Relaxed point defects in Hf2Zr3N4 (P-3m1)

Each is one defect in a periodic cell, named by the atoms that it adds and removes. Nearby atoms may have rearranged, and its site needn't be the most stable one. Unless it was free, the lattice is the bulk crystal's, which may come from another functional.

O in place of one N atom (Hf18N35OZr27), relaxed in r2SCAN:
81
Lattice="-9.6892 0 0 4.8446 -8.3911 0 0 0 13.1883" pbc="T T T"
Zr -1.625 -8.378 0.002
Zr 1.625 -8.378 0.002
Zr -3.224 -5.61 0.002
Zr 0 -5.594 0.009
Zr 3.224 -5.61 0.002
Zr -4.845 -2.797 0.024
Zr -1.598 -2.794 0.002
Zr 1.598 -2.794 0.002
Zr 0 0 0.006
N -3.237 -7.463 1.398
N 0 -7.462 1.376
N 3.237 -7.463 1.398
N -4.845 -4.664 1.375
N -1.617 -4.66 1.376
N 1.617 -4.66 1.376
N -6.461 -1.864 1.375
N -3.228 -1.864 1.375
N 0 -1.857 1.398
Hf -4.845 -6.47 2.602
Hf -8.025 -0.961 2.602
Hf -1.664 -0.961 2.602
Hf -1.616 -6.527 2.651
Hf 1.616 -6.527 2.651
Hf -6.465 -3.732 2.654
Hf -3.224 -3.732 2.654
Hf 0 -3.728 2.651
Hf -4.845 -0.926 2.654
O 0 0 3.837
N -3.236 -5.606 3.895
N 0 -5.594 3.895
N 3.236 -5.606 3.895
N -4.845 -2.797 3.887
N -1.608 -2.785 3.895
N 1.608 -2.785 3.895
N -6.473 0.001 3.895
N -3.216 0.001 3.895
Zr 0 -7.455 5.285
Zr -3.201 -7.442 5.317
Zr 3.201 -7.442 5.317
Zr -4.845 -4.659 5.269
Zr -1.612 -4.664 5.285
Zr 1.612 -4.664 5.285
Zr -6.457 -1.866 5.269
Zr -3.232 -1.866 5.269
Zr 0 -1.898 5.317
Zr -4.845 -6.525 7.903
Zr -1.613 -6.525 7.915
Zr 1.613 -6.525 7.915
Zr -6.46 -3.73 7.901
Zr -3.229 -3.73 7.901
Zr 0 -3.732 7.915
Zr -8.073 -0.933 7.903
Zr -4.845 -0.931 7.901
Zr -1.616 -0.933 7.903
N -6.457 -5.595 9.3
N -3.232 -5.595 9.3
N 0 -5.594 9.301
N -8.074 -2.794 9.3
N -4.845 -2.797 9.299
N -1.616 -2.794 9.3
N -6.461 -0.002 9.3
N -3.228 -0.002 9.3
N 0 0 9.293
Hf -3.232 -7.46 10.542
Hf 0 -7.459 10.541
Hf 3.232 -7.46 10.542
Hf -4.845 -4.662 10.531
Hf -1.615 -4.662 10.541
Hf 1.615 -4.662 10.541
Hf -6.46 -1.865 10.531
Hf -3.23 -1.865 10.531
Hf 0 -1.862 10.542
N -4.845 -6.519 11.807
N -1.608 -6.523 11.804
N 1.608 -6.523 11.804
N -6.454 -3.726 11.814
N -3.235 -3.726 11.814
N 0 -3.737 11.804
N -8.068 -0.936 11.807
N -4.845 -0.939 11.814
N -1.621 -0.936 11.807

Cu in place of one Hf atom (CuHf17N36Zr27), relaxed in r2SCAN:
81
Lattice="-9.6892 0 0 4.8446 -8.3911 0 0 0 13.1883" pbc="T T T"
Zr -3.276 -5.621 0.05
Zr -4.842 -8.33 0.05
Zr -6.405 -5.622 0.05
N -3.155 -7.498 1.293
N 3.161 -7.498 1.292
N -4.841 -4.578 1.293
N 0.003 -7.446 1.376
N -1.607 -4.657 1.368
N 1.615 -4.657 1.366
N -6.466 -1.869 1.376
N -3.217 -1.868 1.376
N 0.004 -1.867 1.366
Hf -1.655 -6.524 2.635
Hf 1.661 -6.525 2.634
Hf -6.433 -3.765 2.636
Hf -3.248 -3.765 2.634
Hf -8.092 -0.892 2.636
Hf -4.841 -0.931 2.638
Hf -1.591 -0.893 2.634
Hf 0.003 -3.728 2.686
Cu -4.837 -6.521 3.138
N -1.614 -8.387 3.879
N 1.621 -8.388 3.879
N -3.158 -5.552 3.922
N 0.003 -5.594 3.879
N 3.165 -5.554 3.922
N -8.068 -2.794 3.878
N -4.84 -2.798 3.879
N -1.613 -2.794 3.878
N 0.003 -0.076 3.922
Zr -3.23 -7.453 5.259
Zr 0.005 -7.451 5.269
Zr 3.24 -7.453 5.256
Zr -4.84 -4.665 5.259
Zr -1.6 -4.653 5.316
Zr 1.611 -4.653 5.315
Zr -6.461 -1.866 5.27
Zr -3.22 -1.865 5.269
Zr 0.005 -1.873 5.315
Zr -4.843 -6.526 7.882
Zr -1.611 -6.526 7.906
Zr 1.614 -6.526 7.905
Zr -6.459 -3.726 7.907
Zr -3.228 -3.726 7.906
Zr 0.003 -3.728 7.905
Zr -8.071 -0.934 7.907
Zr -4.844 -0.932 7.891
Zr -1.615 -0.933 7.905
N -4.843 -8.385 9.3
N -1.619 -8.385 9.287
N 1.624 -8.386 9.286
N -6.453 -5.596 9.3
N -3.231 -5.595 9.3
N 0.002 -5.591 9.302
N -4.842 -2.804 9.287
N -1.611 -2.797 9.302
N 1.615 -2.797 9.302
Hf -3.233 -7.454 10.54
Hf 0.002 -7.472 10.525
Hf 3.238 -7.454 10.537
Hf -4.842 -4.667 10.54
Hf -1.603 -4.655 10.538
Hf 1.608 -4.656 10.538
Hf -6.444 -1.856 10.525
Hf -3.24 -1.856 10.525
Hf 0.002 -1.874 10.538
N -4.843 -0.931 11.739
N -4.843 -6.525 11.811
N -1.626 -6.516 11.824
N 1.633 -6.516 11.825
N -6.458 -3.744 11.825
N -3.226 -3.745 11.824
N 0.003 -3.728 11.819
N -8.086 -0.924 11.825
N -1.597 -0.922 11.825
Zr 0.001 -5.59 13.181
Zr -8.073 -2.796 13.181
Zr -1.61 -2.798 13.181
Zr -4.841 -2.72 13.155
Zr -6.391 -0.035 13.155
Zr -3.293 -0.037 13.153

Cu in place of one Zr atom (CuHf18N36Zr26, net moment 2.2 μB), relaxed in r2SCAN:
81
Lattice="-9.6892 0 0 4.8446 -8.3911 0 0 0 13.1883" pbc="T T T"
Zr 0 -5.593 0.005
Zr -4.845 -2.78 0.002
Zr -1.614 -2.798 0.005
Zr 1.614 -2.798 0.005
Zr -6.445 -0.009 0.002
Zr -3.245 -0.009 0.002
N -3.231 -7.458 1.374
N 0 -7.46 1.386
N 3.231 -7.458 1.374
N -4.845 -4.663 1.374
N -1.614 -4.661 1.38
N 1.614 -4.661 1.38
N -6.458 -1.864 1.386
N -3.231 -1.864 1.386
N 0 -1.866 1.38
Hf -4.845 -6.526 2.66
Hf -1.616 -6.53 2.654
Hf 1.616 -6.53 2.654
Hf -6.456 -3.728 2.654
Hf -3.233 -3.728 2.654
Hf 0 -3.729 2.672
Hf -8.072 -0.93 2.654
Hf -4.845 -0.932 2.671
Hf -1.618 -0.93 2.654
N -3.226 -5.592 3.893
N 0 -5.6 3.895
N 3.226 -5.592 3.893
N -8.069 -2.794 3.895
N -4.845 -2.793 3.904
N -1.62 -2.794 3.895
N -6.456 -0.002 3.904
N -3.233 -0.002 3.904
N 0 -0.005 3.893
Zr -3.232 -7.457 5.277
Zr 0 -7.453 5.298
Zr 3.232 -7.457 5.277
Zr -4.845 -4.664 5.277
Zr -1.615 -4.662 5.261
Zr 1.615 -4.662 5.261
Zr -6.464 -1.867 5.298
Zr -3.225 -1.867 5.298
Zr 0 -1.865 5.261
Cu -4.845 -6.526 7.35
Zr -1.66 -6.498 7.932
Zr 1.66 -6.498 7.932
Zr -6.462 -3.782 7.932
Zr -3.227 -3.782 7.932
Zr 0 -3.729 7.894
Zr -8.121 -0.908 7.932
Zr -4.845 -0.932 7.923
Zr -1.568 -0.908 7.932
N -1.638 -8.378 9.288
N 1.638 -8.378 9.288
N 0 -5.595 9.282
N -4.845 -2.824 9.288
N -1.616 -2.797 9.282
N 1.616 -2.797 9.282
N -3.172 -5.561 9.373
N 3.172 -5.561 9.373
N 0 -0.066 9.373
Hf 0 -7.459 10.531
Hf -3.257 -7.443 10.527
Hf 3.257 -7.443 10.527
Hf -4.845 -4.693 10.527
Hf -6.459 -1.865 10.531
Hf -3.23 -1.865 10.531
Hf -1.588 -4.646 10.567
Hf 1.588 -4.646 10.567
Hf 0 -1.896 10.567
N -4.845 -6.526 11.807
N -1.616 -6.528 11.82
N 1.616 -6.528 11.82
N -6.458 -3.73 11.82
N -3.231 -3.73 11.82
N -8.074 -0.931 11.82
N -4.845 -0.932 11.804
N -1.615 -0.931 11.82
N 0 -3.729 11.858
Zr -4.845 -8.376 13.183
Zr -6.446 -5.602 13.183
Zr -3.243 -5.602 13.183

Cu in place of one N atom (CuHf18N35Zr27), relaxed in r2SCAN:
81
Lattice="-9.6892 0 0 4.8446 -8.3911 0 0 0 13.1883" pbc="T T T"
Zr -4.842 -8.389 0.031
Zr 0.004 -5.592 0.004
N -4.841 -4.636 1.346
N -6.435 -1.875 1.346
N -3.248 -1.875 1.345
N 0.003 -7.457 1.351
N -3.204 -7.444 1.357
N 3.211 -7.444 1.359
N -1.612 -4.66 1.351
N 1.618 -4.66 1.351
N 0.003 -1.889 1.359
Hf -4.841 -6.461 2.574
Hf -6.469 -3.735 2.641
Hf -3.214 -3.735 2.643
Hf -8.016 -0.962 2.574
Hf -1.666 -0.962 2.573
Hf -4.841 -0.916 2.643
Hf -1.621 -6.53 2.653
Hf 1.627 -6.53 2.654
Hf 0.003 -3.717 2.654
N 1.584 -8.39 3.893
N -6.473 -5.563 3.892
N -3.211 -5.562 3.892
N 0.004 -5.592 3.867
N -8.054 -2.824 3.893
N -4.841 -2.795 3.881
N -1.63 -2.825 3.893
N -6.422 0.001 3.892
Cu -4.841 -8.389 4.217
Zr -4.842 -4.673 5.223
Zr -6.468 -1.856 5.223
Zr -3.215 -1.856 5.224
Zr 0.003 -7.427 5.273
Zr -1.586 -4.676 5.273
Zr 1.592 -4.675 5.272
Zr -3.026 -7.341 5.384
Zr 3.033 -7.343 5.385
Zr 0.002 -2.093 5.385
Zr -4.841 -6.516 7.94
Zr -6.47 -3.735 7.873
Zr -3.213 -3.736 7.873
Zr -8.064 -0.934 7.94
Zr -4.842 -0.915 7.873
Zr -1.619 -0.935 7.941
Zr -1.587 -6.51 7.96
Zr 1.593 -6.51 7.96
Zr 0.003 -3.757 7.96
N -4.842 -8.389 9.294
N -6.451 -5.593 9.3
N -3.232 -5.593 9.3
N 0.003 -5.592 9.337
N -8.069 -2.79 9.3
N -4.841 -2.795 9.27
N -1.614 -2.79 9.3
N -6.46 -0.003 9.3
N -3.223 -0.002 9.3
Hf -3.23 -7.459 10.55
Hf 0.003 -7.468 10.538
Hf 3.236 -7.458 10.55
Hf -4.841 -4.654 10.511
Hf -1.621 -4.654 10.538
Hf 1.627 -4.655 10.538
Hf -6.451 -1.866 10.511
Hf -3.232 -1.866 10.512
Hf 0.003 -1.86 10.55
N -4.841 -6.52 11.803
N -1.607 -6.522 11.822
N 1.613 -6.522 11.821
N -6.454 -3.726 11.815
N -3.229 -3.726 11.814
N 0.003 -3.733 11.821
N -8.067 -0.933 11.803
N -4.841 -0.933 11.814
N -1.615 -0.933 11.803
Zr -1.631 -8.387 13.185
Zr 1.638 -8.386 13.185
Zr -3.235 -5.61 13.185
Zr 3.24 -5.612 13.185
Zr -4.841 -2.795 13.178
Zr -1.599 -2.78 13.185
Zr 1.604 -2.779 13.185
